Relaxed structures: I41/a ZrGeO4(112) on Fm-3m HfO2(111)

1 cell of ZrGeO4(112) on 4 of HfO2(111), with [11-1] along [1-21]; the film is strained by +3.5% and −2.1% in the plane and −0.5% along its normal. The learned potential PET-MAD placed the film on the substrate, for up to three pairs of terminations. DFT then relaxed up to 6 Å on each side of the interface, with the rest of the substrate held and the rest of the film rigid, and the same atoms of each slab alone.

The interface (14 Ge, 28 Hf, 112 O and 14 Zr atoms), relaxed in r2SCAN+rVV10:
168
Lattice="0 6.1702 0 -7.1247 0 0 0 0 53.76" pbc="T T F"
O -7.123 2.056 7.115
O -3.56 2.056 7.115
O -5.342 5.141 7.115
O -1.779 5.141 7.115
Hf -5.346 3.079 7.913
Hf -1.784 3.079 7.913
Hf -3.565 6.164 7.913
Hf -0.003 6.164 7.913
O -5.343 1.027 8.646
O -1.78 1.027 8.646
O -7.124 4.112 8.646
O -3.561 4.112 8.646
O -5.343 3.083 10.047
O -1.781 3.083 10.047
O -3.562 6.168 10.047
O 0 6.168 10.047
Hf -5.35 1.026 10.789
Hf -1.787 1.026 10.789
Hf -3.568 4.111 10.789
Hf -0.006 4.111 10.789
O -3.563 2.055 11.517
O 0 2.055 11.517
O -5.344 5.14 11.517
O -1.782 5.14 11.517
O -5.343 1.028 12.985
O -1.781 1.028 12.985
O -3.562 4.114 12.985
O 0 4.114 12.985
Hf -3.562 2.057 13.712
Hf 0 2.057 13.712
Hf -5.343 5.142 13.712
Hf -1.781 5.142 13.712
O -3.562 0 14.439
O 0 0 14.439
O -5.343 3.085 14.439
O -1.781 3.085 14.439
O -3.562 2.057 15.893
O 0 2.057 15.893
O -5.343 5.142 15.893
O -1.781 5.142 15.893
Hf -3.562 0 16.62
Hf 0 0 16.62
Hf -5.343 3.085 16.62
Hf -1.781 3.085 16.62
O -5.343 1.028 17.348
O -1.781 1.028 17.348
O -3.562 4.114 17.348
O 0 4.114 17.348
O -3.562 0 18.802
O 0 0 18.802
O -5.343 3.085 18.802
O -1.781 3.085 18.802
Hf -5.343 1.028 19.529
Hf -1.781 1.028 19.529
Hf -3.562 4.114 19.529
Hf 0 4.114 19.529
O -3.562 2.057 20.256
O 0 2.057 20.256
O -5.343 5.142 20.256
O -1.781 5.142 20.256
O -7.099 4.03 21.67
O -3.602 4.043 21.663
O -5.359 1.117 21.788
O -1.757 1.147 21.771
Hf -5.328 5.17 22.436
Hf -1.764 5.173 22.434
Hf -3.539 2.086 22.455
Hf -0.009 2.086 22.465
O -3.527 6.109 23.045
O -7.112 6.001 23.132
O -5.342 3.185 23.327
O -1.839 3.303 23.274
O -0.301 1.834 24.493
O -3.476 1.951 24.616
O -5.238 5.424 24.725
O -1.819 5.366 24.834
Hf -7.078 0.026 25.437
Hf -3.527 0.083 25.39
Hf -5.255 3.212 25.372
Hf -1.715 3.167 25.414
O -7.038 4.055 25.663
O -5.59 1.437 26.235
O -3.551 3.943 26.154
O -1.678 1.244 26.538
O -3.966 6.086 27.336
O -6.823 5.869 27.549
O -1.523 3.762 27.594
O -5.535 3.463 27.921
Zr -5.346 1.2 28.328
Ge -1.8 1.323 28.323
Ge -7.095 4.283 28.281
Zr -3.515 4.374 28.363
O -3.358 2.166 28.527
O -0.228 1.825 29.003
O -2.118 5.931 29.115
O -5.026 5.622 29.514
O -0.307 4.254 30.025
O -5.117 1.995 30.434
O -3.169 4.025 30.445
O -1.976 1.63 30.983
Zr -7.109 2.524 31.2
Ge -3.549 2.454 31.166
Ge -5.328 5.647 31.244
Zr -1.756 5.591 31.177
O -6.89 0.325 31.395
O -3.761 0 31.922
O -5.686 4.089 31.984
O -1.382 3.85 32.342
O -3.88 2.444 32.906
O -1.524 0.134 33.317
O -6.716 2.191 33.28
O -5.521 5.973 33.851
Ge -7.09 0.632 34.036
Zr -5.305 3.764 34.042
Zr -3.523 0.693 34.069
Ge -1.736 3.825 34.075
O -3.305 4.652 34.26
O -2.112 2.265 34.832
O -0.177 4.318 34.794
O -4.949 2.01 35.204
O -0.317 0.601 35.773
O -3.154 0.349 36.147
O -5.087 4.462 36.185
O -1.959 4.13 36.718
Zr -1.743 1.921 36.91
Ge -5.298 1.983 36.943
Zr -7.085 5.021 36.936
Ge -3.528 4.96 36.903
O -6.867 2.809 37.128
O -5.675 0.423 37.699
O -3.739 2.476 37.661
O -1.387 0.168 38.071
O -3.88 4.929 38.641
O -6.716 4.677 39.015
O -1.524 2.62 39.052
O -5.521 2.288 39.586
Zr -5.305 0.079 39.777
Ge -1.736 0.141 39.81
Ge -7.09 3.117 39.77
Zr -3.523 3.178 39.804
O -3.305 0.967 39.995
O -0.177 0.633 40.529
O -2.112 4.751 40.567
O -4.949 4.496 40.939
O -0.293 3.126 41.513
O -5.09 0.787 41.902
O -3.176 2.852 41.877
O -1.905 0.459 42.384
Ge -3.493 1.244 42.568
Zr -7.067 1.393 42.716
Ge -5.199 4.412 42.664
Zr -1.78 4.388 42.652
O -6.761 5.232 43.08
O -5.612 2.897 43.441
O -3.709 5.018 43.381
O -1.364 2.682 43.806
O -3.775 1.327 44.296
O -1.532 5.236 44.675
O -6.62 0.947 44.762
Ge -6.924 5.334 45.054
Zr -5.164 2.52 45.535
O -5.303 4.827 45.529
Ge -1.668 2.663 45.618
Zr -3.397 5.91 45.593
O -3.177 3.599 45.918
O -0.106 3.469 46.006
O -1.909 1.073 46.275
O -4.604 1.052 46.647

The strained slab of I41/a ZrGeO4(112) alone (14 Ge, 56 O and 14 Zr atoms), relaxed in r2SCAN+rVV10:
84
Lattice="0 6.1702 0 -7.1247 0 0 0 0 33.6" pbc="T T F"
O -4.23 5.868 7.074
O -6.929 5.861 7.453
O -1.592 3.459 7.717
O -5.648 3.333 7.812
Zr -5.431 1.014 8.124
Ge -0.035 4.27 8.107
O -3.517 2.095 8.198
Zr -3.67 4.399 8.182
Ge -1.898 1.582 8.665
O -2.204 5.974 8.972
O -0.169 1.695 9.053
O -5.055 5.6 9.424
O -0.331 4.246 9.919
O -5.116 1.913 10.338
O -3.217 4.036 10.289
O -2.067 1.699 10.636
Zr -1.759 5.537 11.005
Zr -7.046 2.544 11.065
Ge -3.627 2.519 11.056
Ge -5.33 5.685 11.153
O -6.916 0.3 11.343
O -5.646 4.08 11.849
O -3.738 6.151 11.821
O -1.415 3.801 12.21
O -3.878 2.435 12.783
O -1.523 0.126 13.194
O -6.715 2.183 13.157
O -5.52 5.964 13.728
Ge -7.089 0.623 13.913
Zr -3.522 0.684 13.946
Zr -5.304 3.755 13.92
Ge -1.735 3.816 13.952
O -3.304 4.643 14.137
O -2.111 2.257 14.709
O -0.176 4.309 14.671
O -4.948 2.002 15.081
O -0.316 0.593 15.65
O -3.153 0.34 16.024
O -5.085 4.454 16.062
O -1.958 4.122 16.596
Zr -1.742 1.913 16.787
Ge -5.297 1.974 16.82
Zr -7.084 5.012 16.813
Ge -3.527 4.951 16.78
O -6.866 2.801 17.005
O -3.738 2.467 17.539
O -5.674 0.414 17.576
O -1.386 0.16 17.948
O -3.878 4.921 18.518
O -1.523 2.611 18.929
O -6.715 4.668 18.892
O -5.52 2.279 19.463
Ge -7.089 3.109 19.648
Zr -5.304 0.07 19.654
Ge -1.735 0.132 19.687
Zr -3.522 3.17 19.681
O -3.304 0.958 19.872
O -0.176 0.625 20.406
O -2.111 4.742 20.444
O -4.948 4.487 20.816
O -0.292 3.117 21.39
O -5.089 0.779 21.779
O -3.175 2.843 21.754
O -1.904 0.451 22.261
Ge -3.492 1.235 22.445
Ge -5.197 4.403 22.542
Zr -1.778 4.379 22.529
Zr -7.066 1.384 22.593
O -6.76 5.224 22.958
O -5.611 2.889 23.318
O -3.708 5.009 23.258
O -1.363 2.674 23.683
O -3.773 1.319 24.173
O -6.619 0.938 24.639
O -1.531 5.227 24.552
Ge -6.923 5.325 24.931
Zr -5.163 2.512 25.412
O -5.302 4.818 25.406
Ge -1.667 2.655 25.495
Zr -3.396 5.901 25.47
O -3.176 3.59 25.795
O -0.104 3.461 25.884
O -1.908 1.065 26.152
O -4.602 1.043 26.524
